Relaxed crystal structures

BaB2C4 (Ama2), relaxed in r2SCAN:
{"group": "Ama2", "cell": {"a": 10.324, "b": 7.9, "c": 4.566}, "sites": [["Ba", "4b", 0.25, 0.1447, 0.145], ["C", "4a", 0, 0, 0.0915], ["C", "4a", 0, 0, 0.4115], ["C", "8c", -0.0092, 0.1597, 0.9326], ["B", "8c", 0.0034, 0.1661, 0.5931]]}

BaB2C4 (P-6), relaxed in r2SCAN:
{"group": "P-6", "cell": {"a": 7.938, "c": 5.126}, "sites": [["Ba", "3j", 0.3339, -0.0016, 0], ["C", "3k", 0.1079, 0.8923, 0.5], ["C", "3k", 0.8928, 0.1065, 0.5], ["C", "3k", 0.2177, 0.7837, 0.5], ["C", "3k", 0.5555, 0.4446, 0.5], ["B", "3k", 0.4434, 0.5521, 0.5], ["B", "3k", 0.7759, 0.2203, 0.5]]}

BaCaB4C4 (P4/nbm), relaxed in r2SCAN:
{"group": "P4/nbm", "origin": 1, "cell": {"a": 5.384, "c": 8.208}, "sites": [["Ba", "2a", 0, 0, 0], ["Ca", "2b", 0, 0, 0.5], ["B", "8m", 0.3606, 0.8606, 0.2782], ["C", "8m", 0.1586, 0.6586, 0.2776]]}

BaB6 (Pm-3m), relaxed in r2SCAN:
{"group": "Pm-3m", "cell": {"a": 4.268}, "sites": [["Ba", "1a", 0, 0, 0], ["B", "6f", 0.2058, 0.5, 0.5]]}

BaCaB4C4 (P4/mbm), relaxed in r2SCAN:
{"group": "P4/mbm", "cell": {"a": 5.38, "c": 8.272}, "sites": [["Ba", "2a", 0, 0, 0], ["Ca", "2b", 0, 0, 0.5], ["B", "8k", 0.3603, 0.8603, 0.2763], ["C", "8k", 0.1585, 0.6585, 0.2759]]}

BaCaB4C4 (P2/c), relaxed in r2SCAN:
{"group": "P2/c", "cell": {"a": 9.439, "b": 5.421, "c": 4.777, "beta": 90.96}, "sites": [["Ba", "2e", 0, 0.7406, 0.25], ["Ca", "2f", 0.5, 0.2097, 0.25], ["B", "4g", 0.2601, 0.6228, 0.5737], ["B", "4g", 0.2787, 0.1237, 0.5756], ["C", "4g", 0.2524, 0.6265, 0.9026], ["C", "4g", 0.2875, 0.1256, 0.9057]]}
